Relaxed point defects in ZrN2Mg (P3m1)

Each is one defect in a periodic cell, named by the atoms that it adds and removes. Nearby atoms may have rearranged, and its site needn't be the most stable one. Unless it was free, the lattice is the bulk crystal's, which may come from another functional.

One N vacancy (Mg16N31Zr16, net moment 1 μB), relaxed in r2SCAN:
63
Lattice="8.2067 -2.8429 5.4442 8.2067 -2.8429 -5.4442 1.6413 8.5287 -5.4442" pbc="T T T"
Zr 9.846 5.633 -10.791
Mg 9.84 1.907 -7.756
Mg 8.217 4.749 -7.755
Mg 11.476 4.75 -7.756
N 11.465 0.934 -6.707
N 8.205 0.955 -6.701
N 6.563 3.795 -6.711
N 9.851 3.795 -6.71
N 13.115 3.79 -6.711
N 4.927 6.629 -6.711
Zr 6.519 0.025 -5.346
Zr 9.892 0.025 -5.346
Zr 13.139 -0.005 -5.297
Zr 4.923 2.849 -5.296
Zr 8.206 2.84 -5.307
Zr 14.774 2.844 -5.304
Zr 11.489 2.852 -5.297
Zr 3.288 5.682 -5.296
Zr 6.568 5.687 -5.304
N 11.476 -0.948 -4.333
N 6.57 1.883 -4.336
N 9.841 1.883 -4.333
N 13.127 1.893 -4.332
N 16.419 1.905 -4.335
N 4.923 4.738 -4.321
N 8.206 4.738 -4.332
N 11.49 4.736 -4.324
N 3.274 7.591 -4.336
Mg 8.211 -0.945 -2.396
Mg 13.117 -3.803 -2.315
Mg 4.939 -0.944 -2.311
Mg 11.477 -0.941 -2.31
Mg 14.777 -0.936 -2.309
Mg 3.289 1.883 -2.312
Mg 6.569 1.878 -2.312
Mg 9.848 1.881 -2.31
Mg 13.135 1.898 -2.308
Mg 4.918 4.735 -2.299
Mg 8.189 4.732 -2.315
Mg 11.502 4.736 -2.309
N 14.76 -4.745 -1.259
N 13.146 -1.906 -1.264
N 1.647 0.943 -1.257
N 4.929 0.948 -1.266
N 11.494 0.95 -1.262
N 6.557 3.777 -1.267
N 9.847 3.809 -1.264
N 6.569 -1.893 -1.249
N 9.857 -1.894 -1.249
N 8.212 0.955 -1.249
Zr 8.201 -2.834 0.137
Zr 11.479 -2.842 0.145
Zr 3.28 0.001 0.137
Zr 6.57 -0.009 0.137
Zr 9.839 -0.005 0.138
Zr 8.202 2.833 0.145
N 13.142 -3.791 1.109
N 4.924 -0.948 1.112
N 8.207 -0.947 1.126
N 11.492 -0.947 1.115
N 6.564 1.896 1.12
N 9.85 1.898 1.115
Mg 8.204 -0.949 3.16
